Relaxed structures: P-4m2 AlInP2(100) [zincblende (110)] on Fd-3m Si(110)

1 cell of AlInP2(100) on 1 of Si(110), with [010] along [1-10]; the film is strained by −4.0% and −4.5% in the plane and +3.4% along its normal. The learned potential PET-MAD placed the film on the substrate, for up to three pairs of terminations. DFT then relaxed up to 6 Å on each side of the interface, with the rest of the substrate held and the rest of the film rigid, and the same atoms of each slab alone.

The interface (5 Al, 2 H, 5 In, 10 P and 24 Si atoms), relaxed in r2SCAN+rVV10:
46
Lattice="3.8403 0 0 0 5.431 0 0 0 56" pbc="T T F"
H 0.008 2.223 6.502
H 1.932 4.58 6.501
Si 1.927 0.02 7.717
Si 0.008 1.355 7.718
Si 0.006 2.723 9.618
Si 1.927 4.077 9.616
Si 1.922 0.004 11.531
Si 0.004 1.359 11.53
Si 0 2.716 13.445
Si 1.92 4.073 13.445
Si 1.92 0 15.365
Si 0 1.358 15.365
Si 0 2.716 17.285
Si 1.92 4.073 17.285
Si 1.92 0 19.205
Si 0 1.358 19.205
Si 0 2.716 21.125
Si 1.92 4.073 21.125
Si 1.92 0 23.045
Si 0 1.358 23.045
Si 3.837 2.715 24.968
Si 1.917 4.073 24.962
Si 3.834 1.347 26.886
Si 1.914 5.425 26.883
Si 3.833 2.766 28.76
Si 1.913 4.106 28.826
P 3.832 1.539 30.671
Al 1.912 0.174 30.758
In 3.831 2.97 32.76
P 1.911 4.545 32.858
Al 1.91 0.282 34.904
P 3.83 1.592 34.865
In 3.829 2.982 36.958
P 1.91 4.552 36.958
Al 1.91 0.272 39.024
P 3.831 1.568 39.026
In 3.829 2.982 41.093
P 1.91 4.552 41.092
Al 1.91 0.272 43.158
P 3.831 1.568 43.16
In 3.831 3.006 45.187
P 1.912 4.577 45.243
P 3.834 1.593 47.265
Al 1.914 0.288 47.351
In 3.828 3.397 48.946
P 1.909 4.786 49.535

The strained slab of P-4m2 AlInP2(100) [zincblende (110)] alone (5 Al, 5 In and 10 P atoms), relaxed in r2SCAN+rVV10:
20
Lattice="3.8403 0 0 0 5.431 0 0 0 33.6" pbc="T T F"
P 3.825 1.706 7.233
Al 1.905 0.651 7.967
In 3.827 2.941 9.473
P 1.907 4.519 9.687
P 3.827 1.606 11.647
Al 1.907 0.288 11.726
In 3.826 2.976 13.762
P 1.907 4.546 13.762
Al 1.907 0.265 15.828
P 3.828 1.562 15.83
In 3.826 2.976 17.896
P 1.907 4.546 17.896
Al 1.907 0.265 19.962
P 3.828 1.562 19.964
In 3.828 2.999 21.991
P 1.909 4.571 22.047
P 3.832 1.586 24.069
Al 1.911 0.282 24.155
In 3.825 3.391 25.749
P 1.907 4.78 26.339

The interface (5 Al, 2 H, 5 In, 10 P and 24 Si atoms), relaxed in r2SCAN+rVV10:
46
Lattice="3.8403 0 0 0 5.431 0 0 0 57.6" pbc="T T F"
H 0.008 2.223 7.194
H 1.932 4.58 7.194
Si 1.927 0.02 8.409
Si 0.008 1.355 8.41
Si 0.006 2.723 10.31
Si 1.927 4.077 10.308
Si 1.922 0.004 12.224
Si 0.004 1.359 12.222
Si 0 2.716 14.137
Si 1.92 4.073 14.137
Si 1.92 0 16.057
Si 0 1.358 16.057
Si 0 2.716 17.977
Si 1.92 4.073 17.977
Si 1.92 0 19.897
Si 0 1.358 19.897
Si 0 2.716 21.818
Si 1.92 4.073 21.818
Si 1.92 0 23.738
Si 0 1.358 23.738
Si 1.919 4.065 25.635
Si 3.839 2.709 25.68
Si 1.919 5.429 27.529
Si 3.839 1.344 27.618
Si 1.918 4.081 29.418
Si 3.838 2.763 29.518
In 1.915 0.156 31.455
P 3.835 1.759 31.558
Al 3.832 2.991 33.608
P 1.912 4.293 33.605
In 1.91 0.255 35.678
P 3.83 1.826 35.671
Al 3.829 2.98 37.745
P 1.91 4.277 37.747
In 1.908 0.259 39.813
P 3.829 1.829 39.813
Al 3.829 2.98 41.879
P 1.91 4.277 41.881
In 1.908 0.259 43.948
P 3.829 1.829 43.947
Al 3.831 3.009 45.976
P 1.911 4.318 46.053
P 3.832 1.805 48.005
In 1.913 0.237 48.217
Al 3.826 3.367 49.722
P 1.907 4.415 50.448

The strained slab of P-4m2 AlInP2(100) [zincblende (110)] alone (5 Al, 5 In and 10 P atoms), relaxed in r2SCAN+rVV10:
20
Lattice="3.8403 0 0 0 5.431 0 0 0 33.6" pbc="T T F"
P 3.825 2.054 7.243
In 1.905 0.651 7.815
Al 3.826 2.97 9.43
P 1.906 4.289 9.516
P 3.826 1.85 11.55
In 1.906 0.274 11.594
Al 3.825 2.977 13.636
P 1.906 4.274 13.638
In 1.904 0.257 15.705
P 3.825 1.827 15.704
Al 3.825 2.977 17.77
P 1.906 4.274 17.772
In 1.904 0.257 19.839
P 3.825 1.827 19.838
Al 3.827 3.006 21.867
P 1.907 4.315 21.944
P 3.828 1.802 23.896
In 1.909 0.234 24.108
Al 3.822 3.364 25.613
P 1.903 4.412 26.339
